Relaxed surfaces of ZnMg2O3 (Cmc21)

Miller indices refer to the conventional cell with roughly a = 9.8 Å, b = 5.7 Å, c = 5.1 Å. A slab's termination, or an adsorbate's site, needn't be the most stable one. Unless it was free, the lattice is the bulk crystal's, which may come from another functional.

A (110) slab (12 Mg, 18 O and 6 Zn atoms), relaxed in r2SCAN:
36
Lattice="5.1304 0 0 0 5.647 0 0 0 27.3677" pbc="T T F"
O 4.511 1.871 7.194
O 1.955 3.772 7.194
Mg 2.627 2.003 7.258
Zn 0.114 3.575 7.424
O 1.975 0.945 8.756
Mg 5.129 0.915 8.764
Mg 2.565 4.72 8.761
O 4.534 4.703 8.834
Zn 2.558 1.892 10.408
O 4.554 1.872 10.407
O 1.98 3.787 10.42
Mg 0.001 3.75 10.458
O 1.985 0.946 12.042
Zn 5.12 0.94 12.05
Mg 2.566 4.718 12.051
O 4.544 4.693 12.074
Mg 2.567 1.887 13.663
O 4.546 1.887 13.694
Mg 0.002 3.765 13.705
O 1.98 3.766 13.673
Mg 0 0.935 15.317
O 1.978 0.96 15.294
Zn 2.555 4.713 15.318
O 4.55 4.707 15.325
Mg 2.566 1.902 16.91
O 4.545 1.865 16.948
O 1.989 3.78 16.961
Zn 5.123 3.76 16.96
O 1.968 0.95 18.534
Mg 5.13 0.933 18.607
Mg 2.564 4.738 18.604
O 4.54 4.707 18.612
Zn 2.679 2.078 19.944
Mg 0.062 3.65 20.109
O 4.521 1.881 20.173
O 1.946 3.782 20.174

A (100) slab (12 Mg, 18 O and 6 Zn atoms), relaxed in r2SCAN with the first 12 atoms held:
36
Lattice="5.1304 0 0 0 5.6456 0 0 0 27.3661" pbc="T T F"
Mg 2.572 0.948 12.051
O 4.551 0.93 12.065
Mg 0.007 4.697 12.051
O 1.986 4.715 12.065
Mg 0.007 1.875 13.689
O 1.986 1.892 13.675
Mg 2.572 3.771 13.689
O 4.551 3.753 13.675
Zn 2.561 0.946 15.315
O 4.556 0.944 15.315
O 1.99 4.702 15.315
Zn 5.126 4.7 15.315
O 1.962 1.89 7.199
O 4.527 3.756 7.199
Mg 0.078 1.995 7.31
Mg 2.643 3.65 7.31
Mg 2.564 0.939 8.773
O 4.541 0.932 8.786
O 1.975 4.714 8.786
Mg 5.129 4.706 8.773
O 1.99 1.874 10.423
Zn 5.127 1.883 10.433
Zn 2.562 3.763 10.433
O 4.555 3.772 10.423
Mg 0.009 1.884 16.93
Mg 2.574 3.762 16.93
O 1.991 1.878 16.968
O 4.556 3.768 16.968
Mg 2.573 0.912 18.619
O 4.54 0.947 18.562
Mg 0.008 4.733 18.619
O 1.975 4.699 18.562
Zn 0.105 2.071 19.993
Zn 2.67 3.575 19.993
O 1.947 1.861 20.184
O 4.512 3.784 20.184

A (310) slab (16 Mg, 24 O and 8 Zn atoms), relaxed in r2SCAN:
48
Lattice="5.1304 0 0 0 9.7793 0 0 0 23.7454" pbc="T T F"
O 4.543 3.263 7.217
O 4.532 6.513 7.244
O 4.525 9.769 7.221
Mg 2.655 0.027 7.361
Mg 2.668 6.514 7.362
Zn 2.723 3.261 7.522
Zn 5.093 1.617 8.039
O 1.963 1.631 8.146
Mg 0 4.891 8.054
O 1.968 4.904 8.142
Mg 5.122 8.144 8.05
O 1.971 8.158 8.07
Mg 2.561 1.631 10.046
O 4.526 1.629 10.014
Mg 2.568 4.903 10.048
O 4.538 4.872 9.984
Zn 2.565 8.159 10.013
O 4.544 8.157 9.975
O 1.966 0.004 10.946
O 1.968 3.268 10.938
Mg 5.119 3.251 10.922
O 1.975 6.531 10.936
Zn 5.107 6.519 10.897
Mg 5.118 9.777 10.909
Mg 2.552 0.007 12.836
O 4.531 0.001 12.8
Zn 2.542 3.265 12.849
O 4.54 3.254 12.81
Mg 2.554 6.534 12.823
O 4.533 6.516 12.807
Zn 0 1.625 13.733
Mg 0.002 4.881 13.697
O 1.961 8.156 13.731
Mg 5.126 8.154 13.699
O 1.979 1.627 13.771
O 1.973 4.913 13.762
O 4.534 4.881 15.603
O 4.528 8.154 15.6
Mg 2.557 1.64 15.695
O 4.536 1.626 15.675
Mg 2.566 4.894 15.691
Zn 2.528 8.167 15.706
Zn 0.158 6.523 16.223
Mg 0.102 3.27 16.384
Mg 0.09 9.757 16.385
O 1.96 0.015 16.524
O 1.967 3.271 16.501
O 1.978 6.522 16.528

A (010) slab (16 Mg, 24 O and 8 Zn atoms), relaxed in r2SCAN:
48
Lattice="5.1304 0 0 0 9.7818 0 0 0 23.7504" pbc="T T F"
O 1.979 0 7.239
O 1.963 3.244 7.219
O 1.963 6.538 7.219
Mg 0.094 3.258 7.375
Mg 0.094 6.524 7.375
Zn 0.165 0 7.532
Zn 2.52 4.891 8.018
Mg 2.566 1.63 8.056
O 4.532 4.891 8.091
Mg 2.566 8.151 8.056
O 4.533 1.642 8.151
O 4.533 8.14 8.151
O 1.972 1.644 9.983
O 1.966 4.891 9.992
Zn 5.125 4.891 10.023
O 1.972 8.138 9.983
Mg 0.002 1.634 10.059
Mg 0.002 8.147 10.059
Zn 2.543 0 10.9
O 4.541 0 10.943
Mg 2.553 3.275 10.906
Mg 2.553 6.506 10.906
O 4.531 3.259 10.955
O 4.531 6.523 10.955
O 1.976 0 12.807
O 1.966 3.259 12.796
Mg 5.119 3.275 12.845
O 1.966 6.523 12.796
Mg 5.119 6.506 12.845
Zn 5.108 0 12.85
Mg 2.567 1.634 13.691
Zn 2.56 4.891 13.727
Mg 2.567 8.147 13.691
O 4.537 1.644 13.768
O 4.532 4.891 13.758
O 4.537 8.138 13.768
O 1.968 1.642 15.599
O 1.968 8.14 15.599
Mg 0.001 1.63 15.695
O 1.967 4.891 15.659
Zn 5.086 4.891 15.733
Mg 0.001 8.151 15.695
Zn 2.73 0 16.219
Mg 2.659 3.258 16.376
Mg 2.659 6.524 16.376
O 4.544 0 16.511
O 4.529 3.244 16.531
O 4.529 6.538 16.531

A (100) slab (24 Mg, 36 O and 12 Zn atoms), relaxed in r2SCAN:
72
Lattice="5.1304 0 0 0 11.2912 0 0 0 28.9926" pbc="T T F"
O 1.948 7.509 7.163
O 4.512 9.433 7.177
Zn 0.112 7.732 7.378
Zn 2.675 9.209 7.391
Mg 2.555 6.475 8.696
O 4.537 6.532 8.747
Mg 5.12 10.461 8.713
O 1.972 10.404 8.763
O 4.525 0.985 8.87
Mg 0.081 4.729 8.938
O 1.96 4.658 8.851
Mg 2.646 0.914 8.956
O 1.984 7.523 10.338
Mg 2.562 3.771 10.438
O 4.533 3.752 10.449
Mg 5.128 7.532 10.387
Mg 2.562 9.405 10.406
O 4.55 9.415 10.356
O 1.969 1.893 10.467
Mg 5.126 1.875 10.456
Zn 2.547 6.594 11.998
O 4.549 6.598 12.01
O 1.984 10.339 12.031
Zn 5.112 10.344 12.019
Zn 2.56 0.937 12.102
O 4.548 0.941 12.096
O 1.983 4.705 12.074
Zn 5.126 4.709 12.081
Mg 0.001 7.529 13.64
O 1.98 7.541 13.649
Mg 0.001 1.87 13.717
O 1.98 1.886 13.731
O 4.544 3.748 13.7
Mg 2.569 3.764 13.683
Mg 2.563 9.42 13.673
O 4.545 9.407 13.681
O 4.545 0.927 15.344
Mg 0.004 4.705 15.309
O 1.979 4.72 15.293
Mg 2.566 6.599 15.275
O 4.545 6.582 15.261
Mg 5.129 10.339 15.32
O 1.98 10.352 15.312
Mg 2.566 0.939 15.353
Zn 2.561 3.76 16.911
O 4.548 3.763 16.919
O 1.983 7.527 16.897
Zn 5.126 7.531 16.891
O 1.984 1.87 16.983
Zn 5.113 1.875 16.995
Zn 2.547 9.415 16.974
O 4.549 9.421 16.961
O 1.968 4.716 18.543
Mg 2.561 6.594 18.537
O 4.534 6.575 18.526
Mg 2.563 0.936 18.605
Mg 5.127 4.698 18.555
O 1.985 10.345 18.636
Mg 5.127 10.355 18.587
O 4.55 0.945 18.655
Mg 0.081 7.555 20.037
Mg 2.646 3.739 20.055
O 4.526 3.81 20.142
O 1.96 7.483 20.123
O 1.972 1.936 20.246
O 4.537 9.356 20.229
Mg 5.121 1.994 20.297
Mg 2.555 9.298 20.28
Zn 2.677 0.736 21.614
Zn 0.11 10.551 21.602
O 4.514 0.959 21.83
O 1.947 10.326 21.815
